Relaxed point defects in BeCN2 (I-4m2)

Each is one defect in a periodic cell, named by the atoms that it adds and removes. Nearby atoms may have rearranged, and its site needn't be the most stable one. Unless it was free, the lattice is the bulk crystal's, which may come from another functional.

One interstitial Ca atom (Be20C20CaN40, charge +2), loosely relaxed in r2SCAN:
81
Lattice="2.9701 2.9701 8.5706 7.4253 -4.4552 4.2853 5.9402 8.9103 0" pbc="T T T"
Ca 4.598 6.307 0.314
N 2.894 1.459 0.91
N 6.005 7.912 1.133
C 2.986 -1.483 2.138
C 2.885 1.499 2.13
C 5.82 1.479 2.126
C 6.012 4.438 2.131
C 5.949 7.708 2.319
N 2.877 1.571 3.349
N 5.77 1.596 3.335
N 8.65 1.58 3.325
N 5.951 4.549 3.336
N 5.94 -1.4 3.364
N 8.85 4.494 3.37
N 8.895 7.429 3.362
N 5.889 7.405 3.502
Be 4.445 -1.414 4.222
Be 7.149 1.694 4.245
Be 7.427 -4.237 4.322
Be 7.418 -1.294 4.277
Be 4.32 1.584 4.261
Be 10.262 4.411 4.286
Be 4.522 4.513 4.339
Be 7.391 4.554 4.3
Be 7.388 7.422 4.271
Be 9.323 1.279 4.747
N 4.492 0.08 5.113
N 7.351 8.983 5.073
N 7.364 -2.718 5.176
N 10.355 0.011 5.229
N 7.565 0.287 5.224
N 4.423 3.025 5.205
N 7.272 3.098 5.201
N 10.377 5.899 5.213
N 7.42 5.984 5.249
N 10.024 2.867 5.291
C 7.939 8.682 6.101
C 4.806 0.045 6.29
C 7.359 -2.794 6.395
C 4.404 3.025 6.427
C 7.323 3.029 6.423
C 10.339 5.966 6.415
C 10.452 -0.008 6.468
C 7.613 0.155 6.457
C 10.222 2.959 6.515
C 7.361 5.915 6.464
N 8.438 8.249 7.106
N 10.935 8.836 7.489
N 7.384 2.936 7.636
N 4.398 3.036 7.649
N 13.298 6.02 7.612
N 7.688 -0.002 7.651
N 10.512 0.013 7.672
N 10.377 3.024 7.71
N 7.33 5.838 7.686
N 10.299 6.093 7.657
Be 9.734 7.764 7.977
Be 14.778 5.973 8.528
Be 6.212 0.032 8.594
Be 8.831 2.91 8.6
Be 5.883 2.957 8.576
Be 11.871 3.002 8.647
Be 8.775 5.769 8.586
Be 5.876 5.894 8.577
Be 11.896 5.989 8.574
Be 9.058 -0.034 8.651
N 8.958 1.449 9.494
N 6.001 1.483 9.487
N 11.867 1.513 9.53
N 8.84 4.36 9.481
N 11.832 4.529 9.473
N 8.995 7.304 9.476
N 11.958 7.461 9.502
N 8.939 -1.491 9.576
C 8.934 1.501 10.714
C 11.864 1.55 10.748
C 11.747 4.538 10.687
C 11.883 7.464 10.722
C 14.808 7.323 10.783
N 11.856 1.608 11.968
N 14.761 7.215 12.017

One interstitial Ca atom (Be20C20CaN40), loosely relaxed in r2SCAN:
81
Lattice="2.9701 2.9701 8.5706 7.4253 -4.4552 4.2853 5.9402 8.9103 0" pbc="T T T"
N 2.975 1.488 0.919
N 6.02 7.477 0.935
C 2.967 1.446 2.142
C 5.916 1.463 2.148
C 6.027 4.352 2.136
C 3.018 -1.499 2.187
C 6.148 7.575 2.155
N 8.869 4.436 3.281
N 5.947 -1.53 3.351
N 2.955 1.404 3.365
N 5.91 1.46 3.378
N 8.855 1.532 3.4
N 5.928 4.396 3.361
N 8.945 7.383 3.408
N 6.047 7.51 3.373
Be 7.422 -1.484 4.246
Be 10.397 4.461 4.161
Be 4.444 1.384 4.285
Be 7.371 1.489 4.291
Be 10.263 1.668 4.282
Be 4.443 4.324 4.349
Be 7.468 4.437 4.297
Be 10.432 7.255 4.394
Be 7.502 7.42 4.356
N 7.45 -2.944 5.169
N 4.468 -0.09 5.207
N 10.316 -0.059 5.21
N 7.416 -0.014 5.176
N 4.429 2.888 5.23
N 7.402 2.966 5.214
N 10.355 3.119 5.226
N 10.415 5.773 5.169
N 7.426 5.917 5.202
N 7.438 8.902 5.304
C 7.433 -2.948 6.394
C 10.25 -0.211 6.422
C 7.409 0.005 6.398
C 7.432 2.97 6.438
C 10.341 3.721 6.402
C 10.387 5.301 6.381
C 7.435 5.93 6.426
C 10.409 8.875 6.423
Ca 11.719 1.632 6.475
C 4.477 2.93 6.454
C 7.414 8.92 6.525
N 10.354 -0.116 7.644
N 7.417 0.041 7.62
N 10.418 3.076 7.611
N 7.435 5.946 7.648
N 10.395 5.944 7.563
N 13.368 5.932 7.615
N 10.414 8.982 7.642
N 4.511 2.98 7.671
N 7.456 2.976 7.658
N 7.398 8.949 7.757
Be 11.771 6.017 8.439
Be 8.991 2.978 8.533
Be 5.945 5.901 8.51
Be 9.032 5.895 8.46
Be 8.999 8.925 8.514
Be 5.949 0.044 8.553
Be 8.851 -0.002 8.582
Be 5.996 2.965 8.596
Be 11.742 3.157 8.634
Be 14.819 5.911 8.565
N 8.871 -1.504 9.433
N 11.861 1.485 9.391
N 11.87 7.472 9.41
N 5.987 1.496 9.531
N 8.944 1.469 9.474
N 8.898 4.447 9.502
N 11.902 4.544 9.532
N 8.968 7.424 9.489
C 11.884 1.486 10.622
C 11.849 7.442 10.63
C 8.945 -1.507 10.654
C 8.923 1.459 10.7
C 11.865 4.522 10.745
N 11.894 1.487 11.845
N 14.926 7.396 11.872
Be 10.418 -1.43 12.821

One interstitial Ca atom (Be20C20CaN40, charge -2), loosely relaxed in r2SCAN:
81
Lattice="2.9701 2.9701 8.5706 7.4253 -4.4552 4.2853 5.9402 8.9103 0" pbc="T T T"
N 2.922 1.503 0.905
N 6.008 7.458 0.9
Ca 4.47 5.587 1.96
C 2.981 -1.484 2.128
C 2.942 1.493 2.126
C 6.715 4.418 2.119
C 6.045 7.538 2.121
C 5.926 1.493 2.156
N 2.952 1.472 3.349
N 8.824 1.514 3.308
N 6.092 4.41 3.285
N 5.966 7.479 3.342
N 5.929 -1.481 3.403
N 5.904 1.451 3.375
N 8.77 4.47 3.365
N 8.888 7.425 3.355
Be 10.239 4.503 4.137
Be 10.209 1.37 4.222
Be 4.476 4.332 4.175
Be 7.397 -4.395 4.257
Be 4.431 1.442 4.259
Be 7.454 7.42 4.321
Be 10.373 7.417 4.272
Be 7.41 -1.37 4.363
Be 7.361 1.35 4.391
Be 7.42 4.431 4.352
N 4.405 -0.018 5.148
N 7.427 -2.962 5.203
N 10.274 0.003 5.189
N 4.46 2.94 5.17
N 10.307 2.971 5.165
N 10.338 5.939 5.157
N 7.416 8.91 5.242
N 7.427 -0.026 5.285
N 7.388 2.911 5.269
N 7.389 5.967 5.258
C 7.427 -2.945 6.428
C 4.532 0.012 6.363
C 9.663 -0.04 6.413
C 4.452 2.967 6.393
C 10.288 3.064 6.382
C 10.375 5.936 6.383
C 8.081 -0.026 6.47
C 7.405 2.936 6.485
C 7.412 5.973 6.481
C 7.434 8.908 6.47
N 10.294 -0.036 7.575
N 4.44 2.985 7.615
N 10.375 3.019 7.607
N 10.399 5.932 7.601
N 13.378 5.976 7.649
N 10.542 8.957 7.576
N 7.618 -0.016 7.686
N 7.426 2.994 7.71
N 7.428 5.973 7.702
N 7.455 8.894 7.695
Be 6.152 -0.121 8.545
Be 9.152 8.787 8.494
Be 8.969 -0.004 8.65
Be 5.934 2.973 8.574
Be 8.895 2.997 8.608
Be 11.871 3.037 8.577
Be 5.902 6.023 8.585
Be 8.943 6.026 8.611
Be 14.842 5.953 8.585
Be 11.883 6.089 8.615
N 11.888 1.463 9.346
N 11.866 4.472 9.44
N 8.99 -1.527 9.534
N 5.985 1.501 9.481
N 8.976 1.538 9.534
N 8.925 4.486 9.503
N 9.058 7.448 9.476
N 11.922 7.44 9.539
C 11.88 1.458 10.584
C 11.83 4.48 10.663
C 11.272 7.43 10.715
C 14.852 7.395 10.747
C 8.934 1.52 10.756
N 11.871 1.46 11.802
N 14.808 7.431 11.97

One interstitial Ca atom (Be20C20CaN40, charge -4), loosely relaxed in r2SCAN:
81
Lattice="2.9701 2.9701 8.5706 7.4253 -4.4552 4.2853 5.9402 8.9103 0" pbc="T T T"
N 2.98 1.619 0.857
N 6.03 7.488 0.877
C 3.006 -1.47 2.143
C 2.945 2.103 2.066
C 2.921 3.693 2.076
Ca 4.326 5.808 2.103
C 6.066 7.575 2.094
C 5.935 1.546 2.23
C 6.658 4.457 2.165
C 8.255 4.462 2.177
N 8.822 1.41 3.315
N 2.954 1.463 3.258
N 6.069 4.378 3.334
N 5.959 7.523 3.314
N 5.909 -1.516 3.395
N 5.89 1.468 3.447
N 8.753 4.403 3.377
N 8.892 7.37 3.365
Be 4.304 1.422 4.198
Be 1.6 1.508 4.198
Be 4.505 4.233 4.169
Be 10.228 4.279 4.221
Be 7.429 -1.467 4.25
Be 10.173 1.426 4.34
Be 10.352 7.339 4.281
Be 7.44 7.431 4.297
Be 7.335 1.58 4.426
Be 7.408 4.289 4.416
N 7.431 -2.949 5.174
N 10.297 -0.172 5.182
N 4.39 -0.084 5.172
N 7.411 -0.034 5.216
N 10.3 2.842 5.244
N 4.455 2.896 5.219
N 10.345 5.85 5.184
N 7.377 5.978 5.207
N 7.426 8.922 5.22
N 7.398 2.903 5.365
C 7.427 -2.929 6.402
C 4.483 -0.007 6.389
C 7.455 -0.005 6.442
C 4.505 2.956 6.434
C 9.676 2.969 6.448
C 10.379 5.9 6.41
C 7.448 5.992 6.425
C 7.431 8.914 6.449
C 8.077 2.973 6.52
N 10.461 -0.117 7.56
N 10.287 3.032 7.616
N 7.484 5.998 7.645
N 10.401 5.978 7.628
N 13.367 6.009 7.62
N 10.487 8.987 7.604
N 7.503 0.021 7.66
N 4.511 3.021 7.657
N 7.613 3.05 7.738
N 7.446 8.89 7.673
Be 5.923 5.926 8.435
Be 9.073 -0.018 8.509
Be 11.747 3.116 8.488
Be 9.056 8.824 8.528
Be 6.112 3.114 8.575
Be 8.927 6.086 8.643
Be 11.884 6.124 8.631
Be 8.962 3.056 8.681
Be 11.968 8.857 8.664
N 11.889 1.505 9.301
N 11.862 4.513 9.447
N 8.936 -1.485 9.484
N 6.029 1.537 9.497
N 9.017 1.46 9.527
N 8.967 7.521 9.535
N 11.864 7.477 9.549
N 8.967 4.57 9.584
C 11.844 1.492 10.525
C 8.932 1.445 10.741
C 11.834 4.451 10.673
C 14.839 7.406 10.7
N 11.816 1.48 11.751
N 14.834 7.382 11.929
Be 10.415 -1.433 12.793

One interstitial Ca atom (Be20C20CaN40, charge -3, atomic moments summing to 0.7 μB), loosely relaxed in r2SCAN:
81
Lattice="2.9701 2.9701 8.5706 7.4253 -4.4552 4.2853 5.9402 8.9103 0" pbc="T T T"
N 2.984 1.616 0.861
N 6.024 7.485 0.884
C 3.001 -1.469 2.14
C 2.955 2.1 2.073
C 2.915 3.689 2.087
Ca 4.32 5.801 2.105
C 6.057 7.574 2.101
C 5.936 1.54 2.216
C 6.652 4.46 2.162
C 8.232 4.454 2.171
N 8.819 1.412 3.325
N 2.967 1.462 3.266
N 6.068 4.394 3.333
N 5.947 7.523 3.321
N 5.908 -1.518 3.394
N 5.907 1.468 3.434
N 8.759 4.369 3.359
N 8.888 7.363 3.361
Be 4.318 1.417 4.192
Be 1.612 1.506 4.203
Be 4.489 4.248 4.182
Be 10.252 4.271 4.225
Be 7.426 -1.47 4.255
Be 10.204 1.412 4.327
Be 10.351 7.335 4.281
Be 7.436 7.44 4.297
Be 7.364 1.527 4.365
Be 7.389 4.375 4.407
N 7.429 -2.944 5.189
N 10.303 -0.175 5.192
N 4.397 -0.086 5.171
N 7.413 -0.016 5.219
N 10.302 2.84 5.235
N 4.524 2.9 5.225
N 10.335 5.838 5.189
N 7.378 5.974 5.203
N 7.432 8.919 5.225
N 7.472 2.943 5.311
C 7.431 -2.927 6.415
C 4.485 -0.009 6.387
C 7.45 0.004 6.445
C 4.518 2.96 6.445
C 9.686 2.973 6.434
C 10.389 5.893 6.414
C 7.451 5.99 6.424
C 8.096 2.987 6.521
C 7.427 8.911 6.453
N 10.458 -0.118 7.571
N 10.267 3.029 7.61
N 7.49 5.998 7.641
N 10.423 5.975 7.633
N 13.376 6.004 7.635
N 10.484 8.988 7.604
N 7.491 0.024 7.664
N 4.492 3.023 7.665
N 7.581 3.048 7.703
N 7.433 8.887 7.679
Be 5.922 5.927 8.445
Be 9.068 -0.017 8.515
Be 11.744 3.102 8.495
Be 9.049 8.833 8.528
Be 6.075 3.117 8.594
Be 8.934 6.084 8.638
Be 11.903 6.092 8.619
Be 11.945 8.892 8.641
Be 8.944 3.043 8.684
N 11.879 1.5 9.309
N 8.929 -1.482 9.492
N 6.024 1.543 9.493
N 8.997 1.47 9.525
N 11.863 4.501 9.457
N 8.972 7.52 9.533
N 11.843 7.48 9.547
N 8.95 4.559 9.568
C 11.839 1.492 10.534
C 8.924 1.452 10.741
C 11.828 4.447 10.681
C 14.837 7.408 10.71
N 11.816 1.484 11.76
N 14.829 7.382 11.938
Be 10.403 -1.431 12.809

One interstitial Ca atom (Be20C20CaN40, charge -1, atomic moments summing to 0.7 μB), loosely relaxed in r2SCAN:
81
Lattice="2.9701 2.9701 8.5706 7.4253 -4.4552 4.2853 5.9402 8.9103 0" pbc="T T T"
N 2.926 1.506 0.914
N 6.01 7.456 0.902
Ca 4.469 5.599 1.973
C 2.988 -1.487 2.12
C 2.934 1.496 2.136
C 6.707 4.427 2.112
C 6.048 7.526 2.125
C 5.923 1.5 2.158
N 8.823 1.506 3.309
N 6.118 4.408 3.276
N 8.807 4.458 3.333
N 8.898 7.418 3.346
N 5.976 7.463 3.348
N 5.934 -1.478 3.413
N 2.935 1.476 3.36
N 5.892 1.459 3.377
Be 10.217 1.363 4.222
Be 4.426 4.34 4.198
Be 10.284 4.477 4.165
Be 4.418 1.456 4.256
Be 7.459 7.416 4.322
Be 10.382 7.414 4.266
Be 7.421 -1.371 4.351
Be 7.345 1.362 4.392
Be 7.424 4.424 4.378
N 7.435 -2.964 5.209
N 4.407 -0.016 5.151
N 10.27 0.001 5.194
N 4.431 2.949 5.175
N 10.309 2.978 5.165
N 10.339 5.924 5.162
N 7.425 8.901 5.242
N 7.435 -0.019 5.283
N 7.396 2.921 5.269
N 7.415 5.953 5.252
C 7.426 -2.953 6.43
C 4.543 0.011 6.36
C 9.661 -0.045 6.418
C 4.444 2.972 6.4
C 10.296 3.065 6.386
C 10.393 5.931 6.385
C 8.084 -0.013 6.461
C 7.411 2.951 6.488
C 7.425 5.966 6.477
C 7.441 8.898 6.471
N 10.281 -0.038 7.583
N 4.451 2.987 7.621
N 10.384 3.019 7.611
N 10.424 5.937 7.607
N 10.553 8.952 7.581
N 7.61 0.025 7.674
N 7.43 3.008 7.712
N 7.434 5.978 7.698
N 13.366 5.957 7.655
N 7.46 8.885 7.696
Be 6.136 0.019 8.465
Be 9.131 8.81 8.486
Be 5.94 2.997 8.577
Be 8.903 3.003 8.613
Be 11.882 3.008 8.571
Be 14.833 5.937 8.587
Be 5.907 6.016 8.586
Be 8.933 6.017 8.607
Be 11.886 5.967 8.552
Be 8.951 0.016 8.661
N 11.889 1.447 9.349
N 11.878 4.457 9.439
N 8.88 -1.526 9.54
N 5.988 1.5 9.47
N 8.976 1.547 9.542
N 8.932 4.495 9.504
N 11.841 7.438 9.502
N 9.075 7.455 9.466
C 11.882 1.45 10.59
C 11.833 4.469 10.666
C 11.25 7.43 10.734
C 8.938 1.527 10.764
C 14.825 7.396 10.76
N 11.874 1.464 11.807
N 14.832 7.429 11.982
Be 10.391 -1.432 12.837

One interstitial Ca atom (Be20C20CaN40, charge +1, atomic moments summing to 0.7 μB), loosely relaxed in r2SCAN:
81
Lattice="2.9701 2.9701 8.5706 7.4253 -4.4552 4.2853 5.9402 8.9103 0" pbc="T T T"
N 2.973 1.493 0.91
N 6.026 7.466 0.931
C 2.964 1.453 2.133
C 5.923 1.474 2.136
C 6.029 4.343 2.131
C 3.016 -1.502 2.183
C 6.151 7.575 2.151
N 8.882 4.456 3.288
N 5.939 -1.533 3.358
N 2.954 1.414 3.357
N 5.914 1.462 3.36
N 8.86 1.535 3.39
N 5.935 4.402 3.353
N 8.945 7.385 3.405
N 6.043 7.519 3.369
Be 10.4 4.473 4.148
Be 7.421 -1.481 4.242
Be 4.438 1.406 4.271
Be 7.369 1.486 4.296
Be 10.262 1.656 4.287
Be 4.437 4.327 4.349
Be 7.466 4.434 4.297
Be 7.501 7.431 4.349
Be 7.413 10.371 4.28
Be 10.428 7.304 4.36
N 7.447 -2.948 5.17
N 4.465 -0.065 5.197
N 7.41 -0.014 5.174
N 10.306 -0.038 5.204
N 4.434 2.892 5.22
N 7.406 2.964 5.206
N 10.355 3.143 5.236
N 10.406 5.818 5.201
N 7.428 5.918 5.192
N 7.438 8.906 5.306
C 7.436 -2.949 6.393
C 10.24 -0.196 6.418
C 7.408 0.004 6.397
C 4.479 2.922 6.444
C 7.437 2.968 6.431
C 10.357 3.708 6.421
C 10.385 5.264 6.356
C 7.428 5.937 6.414
C 10.406 8.858 6.411
Ca 11.712 1.631 6.49
C 7.41 8.927 6.527
N 10.353 -0.109 7.638
N 7.418 0.034 7.619
N 10.429 3.089 7.634
N 10.397 5.836 7.608
N 13.372 5.936 7.616
N 7.425 5.961 7.638
N 10.412 8.886 7.639
N 4.51 2.96 7.662
N 7.462 2.976 7.651
N 7.392 8.958 7.76
Be 3 3.021 8.526
Be 8.981 2.963 8.539
Be 5.925 5.908 8.51
Be 8.911 5.902 8.53
Be 11.887 5.994 8.519
Be 8.989 8.927 8.512
Be 5.959 0.04 8.553
Be 8.853 -0.001 8.583
Be 5.996 2.964 8.588
Be 11.778 3.136 8.643
N 8.877 -1.502 9.443
N 11.871 1.487 9.388
N 11.876 7.461 9.416
N 5.979 1.49 9.527
N 8.947 1.472 9.48
N 8.906 4.459 9.485
N 11.899 4.552 9.522
N 8.956 7.407 9.481
C 11.881 1.485 10.62
C 11.859 7.444 10.637
C 8.939 -1.498 10.663
C 8.919 1.459 10.706
C 11.864 4.534 10.74
N 11.885 1.485 11.842
N 14.912 7.414 11.884
